Relaxed point defects in TiFe (Pm-3m)

Each is one defect in a periodic cell, named by the atoms that it adds and removes. Nearby atoms may have rearranged, and its site needn't be the most stable one. Unless it was free, the lattice is the bulk crystal's, which may come from another functional.

Mg in place of one Fe atom (Fe31MgTi32), relaxed in r2SCAN:
64
Lattice="5.8757 -5.8757 -5.8757 5.8757 5.8757 -5.8757 5.8757 5.8757 5.8757" pbc="T T T"
Fe 7.349 1.471 -7.343
Fe 10.275 1.471 -7.332
Ti 5.882 0.012 -5.872
Ti 8.815 0.012 -5.872
Ti 5.882 2.931 -5.872
Ti 8.815 2.931 -5.872
Ti 11.758 2.938 -5.865
Fe 4.41 -4.405 -4.405
Fe 7.349 -1.465 -4.405
Fe 4.41 1.471 -4.405
Fe 7.348 1.472 -4.405
Fe 10.286 1.471 -4.405
Fe 7.348 4.408 -4.405
Fe 10.298 4.398 -4.405
Fe 13.224 4.409 -4.405
Ti 5.841 -2.897 -2.898
Ti 5.882 0.012 -2.939
Ti 8.815 0.011 -2.939
Ti 5.882 2.931 -2.939
Ti 8.815 2.931 -2.939
Ti 11.758 2.938 -2.946
Ti 5.841 5.84 -2.898
Ti 8.857 5.839 -2.898
Ti 11.765 5.88 -2.939
Ti 14.684 5.88 -2.939
Fe 4.411 -1.467 -1.468
Fe 7.348 -1.456 -1.456
Fe 1.473 1.471 -1.468
Fe 4.422 1.471 -1.479
Fe 7.349 1.471 -1.468
Fe 10.275 1.471 -1.479
Fe 4.411 4.409 -1.468
Fe 7.348 4.398 -1.456
Fe 10.286 4.409 -1.468
Fe 13.224 4.42 -1.479
Fe 7.348 7.347 -1.466
Fe 10.298 7.347 -1.456
Ti 2.981 -0.036 -0.037
Ti 5.889 0.004 0.004
Ti 8.809 0.004 0.004
Ti 5.889 2.938 0.004
Ti 8.808 2.938 0.004
Ti 2.981 2.979 -0.038
Ti 11.717 2.979 -0.037
Ti 5.882 5.88 0.011
Ti 8.815 5.88 0.011
Ti 8.815 8.813 0.011
Mg 1.474 1.472 1.471
Fe 4.413 1.471 1.47
Fe 7.349 1.471 1.47
Fe 4.422 4.42 1.47
Fe 7.348 4.409 1.47
Fe 10.275 4.42 1.47
Fe 7.348 7.347 1.471
Fe 10.275 10.274 1.47
Ti 5.889 2.938 2.937
Ti 8.808 2.937 2.937
Ti 5.882 5.88 2.93
Ti 8.815 5.88 2.93
Ti 8.815 8.813 2.93
Ti 2.981 2.979 2.978
Fe 4.41 4.409 4.408
Fe 7.348 4.398 4.397
Ti 5.842 5.84 5.839
